Relaxed surfaces of Cu2ThTi2O7 (P42212)

Miller indices refer to the conventional cell with roughly a = 5.4 Å, c = 20.7 Å. A slab's termination, or an adsorbate's site, needn't be the most stable one. Unless it was free, the lattice is the bulk crystal's, which may come from another functional.

A (113) slab (32 Cu, 112 O, 16 Th and 32 Ti atoms), relaxed in r2SCAN with the first 76 atoms held:
192
Lattice="7.6093 0 0 3.8046 23.6839 0 0 0 28.9546" pbc="T T F"
O 3.805 7.245 12.145
O 7.609 15.046 12.093
Ti 1.916 7.313 12.185
Ti 5.694 7.315 12.181
Ti 3.802 19.15 12.195
Ti 7.612 19.163 12.171
O 7.666 12.085 12.359
O 5.464 0.153 12.521
O 2.145 0.098 12.621
Cu 6.804 10.501 12.678
Cu 10.312 22.34 12.682
Th 3.805 4.531 12.769
O 3.748 11.851 12.784
Th 5.659 16.35 12.81
Th 9.559 16.35 12.81
O 3.748 20.849 12.837
Th 7.609 4.485 12.852
Cu 2.703 10.359 12.939
Cu 6.804 22.199 12.943
O 5.949 8.917 13
O 1.66 8.862 13.1
O 7.666 20.615 13.262
Ti 1.889 1.7 13.44
Ti 5.72 1.703 13.436
Ti 3.802 13.55 13.426
Ti 7.612 13.537 13.45
O 7.609 1.771 13.476
O 7.609 17.653 13.528
O 1.902 5.979 13.619
O 5.707 6 13.631
O 5.707 13.94 13.656
O 9.512 13.962 13.668
O 3.805 2.287 13.76
O 3.805 18.17 13.812
O 3.805 15.614 14.148
Cu 4.907 9.583 14.35
Cu 4.609 21.427 14.346
O 1.526 3.591 14.477
O 6.083 3.591 14.477
Cu 8.414 9.438 14.609
Cu 8.711 21.282 14.605
O 7.609 15.252 14.807
O 7.609 12.696 15.143
O 3.805 4.895 15.194
O 1.902 1.203 15.335
O 5.707 1.182 15.323
O 5.707 16.904 15.286
O 9.512 16.926 15.298
O 3.805 13.212 15.427
O 7.609 5.411 15.478
Ti 1.889 5.482 15.514
Ti 5.72 5.479 15.519
Ti 3.807 17.329 15.505
Ti 7.607 17.316 15.528
O 3.862 10.251 15.693
O 5.464 22.004 15.855
Cu 3 8.667 16.011
Cu 6.507 20.507 16.015
O 9.754 21.949 15.955
Th 7.609 2.697 16.102
O 7.552 10.017 16.118
Th 5.755 14.516 16.144
Th 9.464 14.516 16.144
Th 3.805 2.651 16.186
O 7.552 19.015 16.171
O 2.145 7.084 16.333
Cu 6.507 8.525 16.273
Cu 10.609 20.365 16.277
O 5.464 7.029 16.433
O 3.862 18.781 16.596
Ti 3.807 11.703 16.783
Ti 7.607 11.716 16.76
Ti 5.72 23.553 16.769
O 7.609 23.621 16.81
Ti 9.498 23.55 16.774
O 3.805 15.82 16.861
O 1.866 7.338 8.002
O 7.654 19.091 8.279
O 7.342 8.756 8.463
O 5.597 20.699 8.518
O 3.949 8.839 8.572
O 7.55 16.544 8.61
O 9.717 20.622 8.564
O 1.835 4.859 8.701
O 5.783 5.219 8.722
Ti 2.057 8.929 8.801
O 3.817 16.996 8.815
Cu 5.054 0.645 8.949
Ti 7.531 20.845 8.901
Cu 8.227 12.312 8.967
O 6.08 2.139 9.112
Ti 5.736 9.214 9.144
O 3.991 13.885 9.121
Ti 3.809 21.004 9.135
O 1.803 10.879 9.238
O 7.188 13.76 9.184
O 7.76 22.811 9.199
Cu 2.645 0.457 9.341
O 1.536 1.895 9.323
Cu 3.031 12.318 9.303
Th 3.784 6.151 9.437
Th 7.74 6.343 9.374
Cu 5.488 12.685 9.392
Th 5.828 18.062 9.419
Th 9.456 18.08 9.432
Cu 7.448 0.798 9.472
O 5.806 10.83 9.925
O 3.813 22.606 9.924
Ti 1.889 3.513 10.007
Ti 5.737 3.641 10.041
O 3.816 3.709 9.994
Ti 7.565 15.331 9.956
Ti 3.792 15.394 10.074
O 3.859 19.482 10.187
O 5.724 7.748 10.252
O 9.487 15.736 10.252
O 7.611 4.167 10.444
O 1.84 8.123 10.395
O 5.708 15.876 10.379
O 7.494 20.297 10.561
O 7.662 17.615 10.841
Cu 8.769 11.318 11.048
Cu 8.371 23.202 11.017
O 2.276 5.556 11.081
O 5.262 5.426 11.202
Cu 4.687 11.308 11.312
Cu 4.902 23.137 11.287
O 3.73 17.103 11.505
O 7.613 6.728 11.818
O 3.804 14.557 11.823
O 5.706 18.734 11.92
O 9.511 18.846 11.891
O 5.695 3.03 11.96
O 1.934 3.081 11.995
O 1.914 4.162 16.983
O 5.69 4.161 16.991
O 9.507 11.964 17.042
O 7.614 0.456 17.102
O 5.693 12.143 17.071
O 7.601 16.294 17.173
O 7.683 13.734 17.444
Cu 8.63 19.664 17.642
O 5.296 1.755 17.747
Cu 8.688 7.707 17.665
O 2.301 1.742 17.753
Cu 5.113 19.329 17.831
Cu 4.511 7.647 17.912
O 3.703 13.249 18.118
O 3.892 10.577 18.408
O 7.605 3.04 18.523
O 5.681 14.921 18.549
O 9.489 15.049 18.691
O 6.575 20.081 18.698
O 9.546 23.089 18.664
O 7.561 11.347 18.767
O 5.619 23.063 18.806
O 3.791 3.506 18.942
Ti 1.881 3.609 18.914
Ti 5.708 3.594 18.932
Ti 7.591 15.41 18.89
O 7.56 8.243 18.999
Ti 3.76 15.448 18.965
O 9.608 20.265 19.209
Th 3.784 1.024 19.43
Cu 7.247 18.513 19.376
Cu 10.539 18.724 19.415
Th 7.594 0.868 19.548
Cu 7.531 6.366 19.499
Th 9.541 12.711 19.516
Th 5.565 12.753 19.542
Cu 2.594 6.661 19.636
O 1.532 5.184 19.687
O 3.869 8.025 19.73
O 3.706 17.111 19.711
Ti 7.592 9.824 19.816
Ti 6.156 21.502 19.835
O 6.084 5.092 19.856
Cu 5.024 6.552 19.985
O 7.356 16.805 20.034
Ti 3.869 9.993 20.056
O 7.574 13.802 20.133
Cu 5.498 17.116 20.071
Ti 9.481 21.902 20.063
O 1.865 2.077 20.231
O 5.713 2.1 20.207
O 1.714 10.172 20.366
O 5.822 10.176 20.436
O 3.87 14.302 20.352
O 7.749 22.4 20.522
O 3.741 11.743 20.698
O 10.656 22.902 20.927
O 5.081 20.99 20.96

A (112) slab (24 Cu, 84 O, 12 Th and 24 Ti atoms), relaxed in r2SCAN:
144
Lattice="7.6093 0 0 0 22.1032 0 0 0 26.2462" pbc="T T F"
Th 7.425 9.247 8.044
O 7.499 6.811 8.227
O 1.506 10.678 8.25
O 2.188 21.766 8.222
O 1.885 4.725 8.283
O 5.536 4.708 8.321
O 5.823 10.752 8.342
O 0.044 20.289 8.253
O 5.445 21.642 8.408
Cu 6.55 3.242 8.457
O 0.013 1.786 8.648
Ti 0.368 22.088 8.7
Cu 2.89 3.343 8.794
Ti 3.845 0.136 8.949
Ti 1.716 6.329 8.9
Ti 5.56 6.336 8.926
O 3.672 6.796 9.036
O 0.123 17.852 8.955
O 3.875 18.275 9.081
O 3.877 1.896 9.309
O 1.45 8.415 9.505
O 5.9 8.387 9.47
Th 1.88 19.365 9.485
Th 5.847 19.551 9.543
Cu 5.788 14.891 9.722
O 7.585 15.136 9.726
O 3.998 15.243 9.68
Ti 1.864 10.408 9.977
Cu 0.864 13.589 9.984
Cu 0.777 2.641 10.145
O 3.671 9.906 10.111
Ti 5.483 10.495 10.086
Cu 3.28 13.631 10.186
O 3.699 20.886 10.223
O 7.478 10.201 10.298
Ti 0.061 16.826 10.432
O 0.425 21.642 10.432
Cu 4.978 2.709 10.508
Ti 3.897 16.868 10.505
O 2.05 12.246 10.56
O 1.555 6.176 10.732
O 5.762 6.193 10.748
O 1.996 17.1 10.72
O 5.808 17.519 10.712
O 5.228 12.193 10.84
O 0.35 19.104 11.16
Th 3.658 7.781 11.279
Th 7.481 7.926 11.355
Cu 6.615 13.176 11.631
O 1.508 3.398 11.681
O 3.709 18.746 11.792
O 5.829 20.426 11.777
O 5.924 3.45 11.865
O 5.499 9.317 11.903
O 1.844 9.377 11.946
Cu 2.696 2.026 11.96
O 3.666 5.186 12.167
Cu 1.417 12.875 12.242
Ti 0.105 20.854 12.219
Cu 6.873 1.968 12.317
O 4.232 16.184 12.296
Ti 3.836 20.855 12.269
O 3.789 0.596 12.355
Ti 1.797 5.073 12.423
Cu 4.352 12.796 12.37
Ti 5.539 5.125 12.451
O 7.538 16.727 12.504
O 1.994 20.587 12.457
O 7.481 5.721 12.673
O 0.022 0.438 13.068
O 2.202 7.122 13.123
O 5.129 7.122 13.123
Th 1.867 18.174 13.123
Th 5.635 18.174 13.123
O 0.022 13.807 13.178
O 7.481 8.524 13.574
O 7.538 19.62 13.742
Ti 5.539 9.119 13.796
Ti 1.797 9.172 13.823
O 1.994 15.761 13.789
Cu 4.352 1.449 13.876
Cu 6.873 12.277 13.929
O 3.789 13.649 13.892
Cu 1.417 1.37 14.004
Ti 0.105 15.493 14.027
Ti 3.836 15.492 13.977
O 4.232 20.164 13.95
O 3.666 9.058 14.079
O 1.844 4.868 14.3
O 5.499 4.927 14.344
Cu 2.696 12.218 14.286
O 5.924 10.795 14.381
O 5.829 15.922 14.469
O 3.709 17.602 14.454
Cu 6.615 1.068 14.615
O 1.508 10.846 14.565
Th 7.481 6.319 14.892
Th 3.658 6.463 14.967
O 0.35 17.244 15.086
O 5.228 2.051 15.406
O 1.555 8.068 15.514
O 5.762 8.052 15.498
O 5.808 18.828 15.534
O 1.996 19.247 15.526
O 2.05 1.998 15.686
Cu 4.978 11.535 15.738
Ti 3.897 19.48 15.741
O 0.425 14.705 15.814
Ti 0.061 19.521 15.814
O 7.478 4.043 15.948
O 3.699 15.461 16.023
Cu 3.28 0.613 16.06
O 3.671 4.339 16.135
Cu 0.777 11.603 16.102
Ti 5.483 3.75 16.16
Cu 0.864 0.655 16.263
Ti 1.864 3.836 16.269
O 7.585 21.212 16.521
Cu 5.788 21.457 16.524
O 3.998 21.105 16.566
O 1.45 5.83 16.742
Th 5.847 16.797 16.704
O 5.9 5.857 16.776
Th 1.88 16.983 16.761
O 3.877 12.349 16.938
O 3.672 7.448 17.21
O 3.875 18.072 17.165
Ti 1.716 7.916 17.346
Ti 5.56 7.909 17.32
Ti 3.845 14.109 17.298
O 0.123 18.495 17.291
Cu 2.89 10.902 17.452
Ti 0.368 14.26 17.546
O 0.013 12.459 17.598
Cu 6.55 11.003 17.79
O 5.445 14.706 17.838
O 5.823 3.493 17.904
O 5.536 9.537 17.925
O 1.506 3.566 17.996
O 7.499 7.433 18.019
O 1.885 9.519 17.963
O 2.188 14.582 18.024
O 0.044 16.059 17.994
Th 7.425 4.997 18.202

A (113) slab (32 Cu, 112 O, 16 Th and 32 Ti atoms), relaxed in r2SCAN with the first 84 atoms held:
192
Lattice="7.6093 0 0 3.8046 23.6839 0 0 0 29.2182" pbc="T T F"
O 1.902 3.015 12.121
O 5.707 3.037 12.133
O 9.512 18.737 12.084
O 5.707 18.759 12.096
O 7.609 15.046 12.225
O 3.805 7.245 12.277
Ti 1.916 7.313 12.317
Ti 5.694 7.315 12.312
Ti 3.802 19.15 12.326
Ti 7.612 19.163 12.303
O 7.666 12.085 12.491
O 5.464 0.153 12.653
O 2.145 0.098 12.753
Cu 6.804 10.501 12.81
Cu 10.312 22.34 12.814
Th 3.805 4.531 12.9
O 3.748 11.851 12.916
Th 5.659 16.35 12.942
Th 9.559 16.35 12.942
Th 7.609 4.485 12.984
O 3.748 20.849 12.969
O 5.949 8.917 13.131
Cu 2.703 10.359 13.071
Cu 6.804 22.199 13.075
O 1.66 8.862 13.231
O 7.666 20.615 13.394
Ti 1.889 1.7 13.572
Ti 5.72 1.703 13.567
O 7.609 1.771 13.608
Ti 3.802 13.55 13.558
Ti 7.612 13.537 13.581
O 7.609 17.653 13.659
O 1.902 5.979 13.751
O 5.707 6 13.763
O 5.707 13.94 13.788
O 9.512 13.962 13.8
O 3.805 2.287 13.892
O 3.805 18.17 13.943
O 3.805 15.614 14.28
Cu 4.907 9.583 14.481
Cu 4.609 21.427 14.477
O 1.526 3.591 14.609
O 6.083 3.591 14.609
Cu 8.414 9.438 14.741
Cu 8.711 21.282 14.737
O 7.609 15.252 14.938
O 3.805 4.895 15.326
O 7.609 12.696 15.275
O 5.707 16.904 15.418
O 9.512 16.926 15.43
O 1.902 1.203 15.467
O 5.707 1.182 15.455
O 7.609 5.411 15.61
Ti 1.889 5.482 15.646
O 3.805 13.212 15.559
Ti 3.807 17.329 15.637
Ti 5.72 5.479 15.651
Ti 7.607 17.316 15.66
O 3.862 10.251 15.824
O 5.464 22.004 15.987
Cu 3 8.667 16.143
Cu 6.507 20.507 16.147
O 9.754 21.949 16.087
Th 7.609 2.697 16.234
O 7.552 10.017 16.249
Th 3.805 2.651 16.318
Th 5.755 14.516 16.276
Th 9.464 14.516 16.276
O 7.552 19.015 16.302
Cu 6.507 8.525 16.405
Cu 10.609 20.365 16.409
O 2.145 7.084 16.465
O 5.464 7.029 16.565
O 3.862 18.781 16.728
Ti 3.807 11.703 16.915
Ti 7.607 11.716 16.892
Ti 5.72 23.553 16.901
O 7.609 23.621 16.942
Ti 9.498 23.55 16.906
O 3.805 15.82 16.993
O 5.707 4.145 17.085
O 1.902 4.167 17.097
O 5.707 12.129 17.134
O 9.512 12.107 17.122
O 6.058 7.419 7.986
O 7.575 19.05 8.393
O 3.683 8.575 8.563
O 8.023 8.869 8.619
O 7.593 16.488 8.74
O 5.504 20.609 8.677
O 9.633 20.626 8.665
O 5.751 4.941 8.889
O 1.869 5.185 8.859
Ti 5.525 8.88 8.895
Cu 7.782 1.996 9.04
Cu 5.537 13.831 9.005
O 3.728 14.089 8.999
O 3.789 17.034 8.96
Ti 7.675 20.858 9.049
O 1.959 2.137 9.193
Ti 2.013 9.206 9.247
O 5.965 1.962 9.329
Ti 3.794 20.955 9.259
Cu 2.807 0.543 9.384
O 7.362 13.668 9.438
Th 7.535 6.401 9.468
Cu 3.08 12.473 9.495
Th 9.378 18.068 9.545
O 7.556 22.682 9.496
Th 3.854 6.171 9.623
Th 5.796 18.117 9.555
O 5.603 10.532 9.805
Cu 6.729 11.952 9.754
Cu 6.44 0.251 9.863
O 2.256 10.895 9.868
Ti 7.584 15.341 10.127
Ti 5.708 3.565 10.179
Ti 1.911 3.686 10.189
O 3.826 3.732 10.218
Ti 3.769 15.466 10.22
O 3.724 22.482 10.182
O 3.779 19.463 10.33
O 1.945 7.768 10.4
O 5.699 7.848 10.41
O 9.48 15.8 10.453
O 5.705 15.883 10.5
O 7.63 4.195 10.574
O 7.639 20.207 10.682
O 7.607 17.588 10.969
Cu 8.777 11.489 11.193
Cu 8.284 23.237 11.154
O 2.34 5.42 11.329
O 5.334 5.464 11.32
Cu 4.683 11.234 11.338
Cu 4.904 23.199 11.379
O 3.784 17.09 11.648
O 7.614 6.758 11.933
O 3.806 14.534 11.914
O 7.615 0.467 17.25
O 7.615 16.328 17.293
O 7.588 13.779 17.575
Cu 8.698 7.666 17.843
Cu 8.438 19.557 17.792
O 5.296 1.761 17.863
O 2.253 1.613 18.046
Cu 4.495 7.652 18.053
Cu 4.999 19.491 18.085
O 3.798 13.297 18.243
O 3.847 10.693 18.55
O 7.627 3.039 18.624
O 5.594 22.723 18.644
O 9.502 14.997 18.733
O 5.676 15.075 18.766
O 7.588 11.404 18.884
O 9.587 23.182 18.878
O 3.838 3.455 18.988
Ti 5.718 3.534 19.025
Ti 7.567 15.433 18.999
Ti 1.963 3.661 19.086
O 7.509 8.354 19.06
Ti 3.777 15.507 19.101
O 9.547 20.254 19.06
Cu 6.406 6.886 19.35
Cu 10.629 18.812 19.362
Th 0.182 0.918 19.672
Th 3.801 0.946 19.675
O 3.822 8.233 19.72
Th 5.581 12.808 19.67
Th 9.595 12.754 19.658
O 5.841 20.117 19.658
Cu 2.82 6.749 19.838
Cu 6.737 18.541 19.818
O 5.951 5.145 19.875
O 3.543 17.137 19.881
Ti 7.603 9.905 19.953
Ti 9.548 21.754 20.015
O 1.934 5.205 20.073
O 7.484 16.901 20.11
Cu 7.748 5.205 20.245
Ti 3.897 10.042 20.187
Cu 9.3 17.071 20.215
Ti 5.668 21.917 20.235
O 7.591 13.857 20.264
O 5.795 2.034 20.351
O 1.838 2.405 20.404
O 1.695 10.258 20.537
O 3.799 14.363 20.482
O 5.845 10.279 20.564
O 3.708 22.097 20.621
O 7.849 22.162 20.567
O 3.762 11.833 20.843
O 5.801 23.646 20.947

A (111) slab (24 Cu, 84 O, 12 Th and 24 Ti atoms), relaxed in r2SCAN with the first 60 atoms held:
144
Lattice="7.6093 0 0 3.8046 21.098 0 0 0 27.5286" pbc="T T F"
O 7.609 18.262 11.591
Cu 0.805 3.93 11.711
Cu 8.711 14.479 11.716
Th 7.609 9.185 11.812
Th 3.805 9.168 11.907
Th 5.659 19.726 11.859
Th 9.559 19.726 11.859
Cu 4.907 3.875 12.003
Cu 4.609 14.423 12.008
O 3.805 0.091 12.128
O 7.609 0.671 12.234
O 5.707 10.828 12.162
O 9.512 10.852 12.167
O 7.666 15.537 12.779
O 1.66 4.954 12.961
O 5.949 4.934 13.074
Ti 1.916 6.713 13.339
Ti 5.694 6.712 13.344
O 3.748 15.449 13.256
Ti 3.802 17.264 13.329
O 3.805 6.791 13.356
Ti 7.612 17.259 13.355
O 5.707 17.707 13.423
O 9.512 17.732 13.428
O 3.805 19.451 13.361
O 7.609 7.37 13.462
Cu 2.703 3.585 13.586
Cu 6.804 14.134 13.582
O 2.278 8.834 13.731
O 5.331 8.834 13.731
Cu 6.804 3.533 13.879
Cu 2.703 14.083 13.875
O 7.609 10.297 13.999
O 5.707 21.034 14.033
O 9.512 21.058 14.038
Ti 3.802 0.404 14.133
Ti 7.612 0.408 14.106
O 3.805 10.877 14.105
Ti 5.694 10.956 14.117
Ti 9.525 10.955 14.122
O 7.609 19.315 14.1
O 3.748 2.218 14.205
O 5.949 12.734 14.388
O 9.269 12.713 14.5
O 7.666 2.131 14.682
O 7.609 16.996 15.227
O 1.902 6.815 15.295
O 5.707 6.84 15.299
O 3.805 17.576 15.333
Cu 4.609 3.244 15.453
Cu 4.907 13.793 15.458
Th 3.805 8.499 15.555
Th 7.609 8.482 15.649
Th 5.755 19.04 15.602
Th 9.464 19.04 15.602
Cu 1.102 3.189 15.746
Cu 8.414 13.737 15.75
O 1.902 10.142 15.904
O 5.707 10.166 15.909
O 3.805 20.503 15.87
O 1.959 8.464 7.822
O 5.658 8.476 7.813
Th 3.822 9.849 8.201
Th 7.606 9.795 8.317
O 5.67 11.33 8.376
O 9.568 11.292 8.361
O 3.551 16.268 9.008
O 2.302 5.679 9.121
Cu 9.248 16.217 9.067
O 5.333 5.672 9.299
O 7.44 16.389 9.303
Cu 1.156 4.276 9.404
O 7.617 7.498 9.427
Ti 1.906 7.407 9.482
Ti 5.701 7.387 9.515
O 3.809 8.11 9.728
Ti 3.783 17.936 9.711
Ti 7.55 18.235 9.713
O 5.614 18.31 9.667
O 9.506 18.484 9.686
Cu 6.346 4.271 9.847
O 7.483 20.152 9.84
Cu 3.533 4.413 9.893
Cu 3.198 14.683 9.92
Cu 6.524 14.933 9.999
O 6.134 9.513 10.092
O 9.104 9.499 10.101
O 7.636 2.968 10.225
O 7.612 11.591 10.232
O 5.731 0.736 10.292
O 1.892 0.898 10.321
O 3.821 10.96 10.256
Ti 9.508 11.617 10.277
Ti 5.735 11.679 10.276
O 3.848 20.067 10.417
Ti 3.817 0.953 10.466
Ti 7.621 0.999 10.479
O 5.509 13.49 10.643
O 9.792 13.359 10.706
O 3.98 2.801 10.768
O 1.895 7.455 11.53
O 5.721 7.467 11.54
O 3.767 17.679 11.489
O 7.66 21.007 15.982
O 3.872 14.777 16.709
O 5.444 4.258 16.774
Ti 5.706 6.124 16.984
O 7.582 6.092 17.097
Ti 1.893 6.234 17.054
O 1.928 4.181 17.206
O 3.775 6.439 17.152
Ti 3.868 16.547 17.19
Ti 7.626 16.547 17.165
O 5.779 16.691 17.232
O 9.556 17.175 17.197
O 7.396 18.682 17.164
O 7.779 14.632 17.272
O 1.675 8.065 17.449
O 5.911 8.113 17.382
O 4.278 18.676 17.462
Cu 6.078 2.688 17.576
Cu 6.475 13.287 17.63
Cu 3.227 2.906 17.652
O 3.798 9.665 17.729
Ti 5.702 10.134 17.748
Cu 3.816 13.047 17.651
Ti 1.932 10.166 17.769
O 9.565 20.122 17.756
O 7.631 10.097 17.861
Ti 7.684 20.907 17.94
Cu 0.828 2.85 18.049
Cu 8.899 13.296 18.04
O 5.772 20.645 17.964
Ti 3.858 20.746 17.981
O 5.41 11.898 18.141
O 7.311 1.401 18.262
O 4.197 1.495 18.291
O 2.314 11.847 18.347
O 3.778 16.831 19.087
O 7.685 16.958 19.083
Th 5.793 18.423 19.121
Th 9.57 18.348 19.245
O 7.694 19.709 19.59
O 3.803 19.76 19.667

A (110) slab (24 Cu, 84 O, 12 Th and 24 Ti atoms), relaxed in r2SCAN with the first 52 atoms held:
144
Lattice="7.6093 0 0 0 20.7521 0 0 0 26.7366" pbc="T T F"
Cu 6.507 5.187 11.317
Cu 1.102 15.565 11.317
Cu 3 5.189 11.615
Cu 4.609 15.563 11.615
O 3.805 0 12.039
O 7.552 3.955 12.172
O 0.057 16.797 12.172
O 1.902 1.704 12.415
O 5.707 1.679 12.415
Ti 3.807 2.157 12.401
Ti 7.607 2.157 12.428
O 1.902 8.697 12.415
O 5.707 8.673 12.415
Th 0 10.376 12.367
O 1.902 12.08 12.415
O 5.707 12.055 12.415
Ti 0.003 18.595 12.428
Ti 3.802 18.595 12.401
O 5.707 19.049 12.415
O 1.902 19.073 12.415
Th 3.805 10.376 12.463
O 3.862 3.955 12.657
O 3.748 16.797 12.657
O 0 0 12.791
Cu 0.805 5.189 13.215
Cu 6.804 15.563 13.215
Cu 4.907 5.187 13.512
Cu 2.703 15.565 13.512
Th 1.854 0 14.317
Th 5.755 0 14.317
O 3.805 1.488 14.317
O 0 2.077 14.317
O 1.66 6.421 14.26
Ti 1.916 8.219 14.314
Ti 5.694 8.219 14.32
O 3.805 8.299 14.317
O 0 8.888 14.317
O 2.278 10.376 14.317
O 5.331 10.376 14.317
O 0 11.864 14.317
Ti 1.916 12.533 14.32
O 3.805 12.453 14.317
Ti 5.694 12.533 14.314
O 5.949 14.331 14.26
O 0 18.675 14.317
O 3.805 19.264 14.317
O 5.949 6.421 14.374
O 1.66 14.331 14.374
Cu 2.703 5.187 15.122
Cu 4.907 15.565 15.122
Cu 6.804 5.189 15.419
Cu 0.805 15.563 15.419
O 4.014 3.977 8.319
O 3.595 16.775 8.319
Cu 5.94 4.021 8.383
Cu 1.669 16.731 8.383
O 0 0 8.549
O 5.701 1.723 8.583
O 1.965 1.791 8.555
O 0.15 3.832 8.6
O 1.947 8.907 8.595
O 5.659 8.947 8.575
O 1.95 11.805 8.575
O 5.662 11.845 8.595
O 7.459 16.92 8.6
O 1.908 19.029 8.583
O 5.644 18.961 8.555
Ti 0.066 1.967 8.706
Ti 3.813 2.209 8.723
Th 3.805 10.376 8.697
Ti 3.796 18.543 8.723
Ti 7.543 18.785 8.706
Th 0 10.376 8.81
O 3.805 0 9.061
Cu 4.386 5.353 9.516
Cu 3.223 15.399 9.516
Cu 1.078 5.108 9.563
Cu 6.531 15.644 9.563
Th 5.644 0.022 10.399
Ti 1.887 8.217 10.428
O 0.004 8.321 10.367
Ti 5.713 8.267 10.447
O 7.606 12.432 10.367
Ti 1.897 12.485 10.447
Ti 5.723 12.535 10.428
Th 1.965 20.73 10.399
O 0.024 1.58 10.52
O 3.81 2.152 10.51
O 2.119 6.377 10.454
O 5.439 6.48 10.528
O 3.797 8.908 10.504
O 3.812 11.844 10.504
O 2.17 14.272 10.528
O 5.49 14.375 10.454
O 3.799 18.6 10.51
O 7.586 19.172 10.52
O 1.504 10.372 10.607
O 6.105 10.38 10.607
O 0 0 15.84
O 1.884 1.698 16.245
O 5.703 1.729 16.246
O 3.624 3.957 16.203
O 5.759 8.52 16.224
O 1.855 8.568 16.204
O 1.851 12.232 16.224
O 5.754 12.185 16.204
O 3.985 16.795 16.203
O 1.906 19.023 16.246
O 5.726 19.054 16.245
O 3.805 0 16.254
Ti 3.785 2.15 16.291
Ti 7.597 2.16 16.28
Ti 0.012 18.592 16.28
Ti 3.825 18.602 16.291
Th 0 10.376 16.389
Th 3.805 10.376 16.364
O 7.515 3.995 16.704
O 0.094 16.757 16.704
Cu 1.183 5.223 17.317
Cu 6.426 15.529 17.317
Cu 3.968 5.465 17.413
Cu 3.641 15.287 17.413
Cu 6.402 5.163 17.762
Cu 1.207 15.589 17.762
Th 5.655 0.006 17.911
O 1.763 10.401 17.911
O 5.846 10.351 17.911
Th 1.954 20.746 17.911
Ti 1.922 8.237 18.002
Ti 5.716 8.289 18.034
Ti 1.893 12.463 18.034
Ti 5.688 12.515 18.002
O 7.605 1.381 18.064
O 2.245 6.46 18.083
O 3.791 8.73 18.125
O 3.818 12.022 18.125
O 5.364 14.293 18.083
O 0.004 19.371 18.064
O 3.798 1.516 18.178
O 0.011 8.368 18.249
O 7.598 12.384 18.249
O 3.811 19.237 18.178
O 5.346 6.504 18.347
O 2.263 14.248 18.347
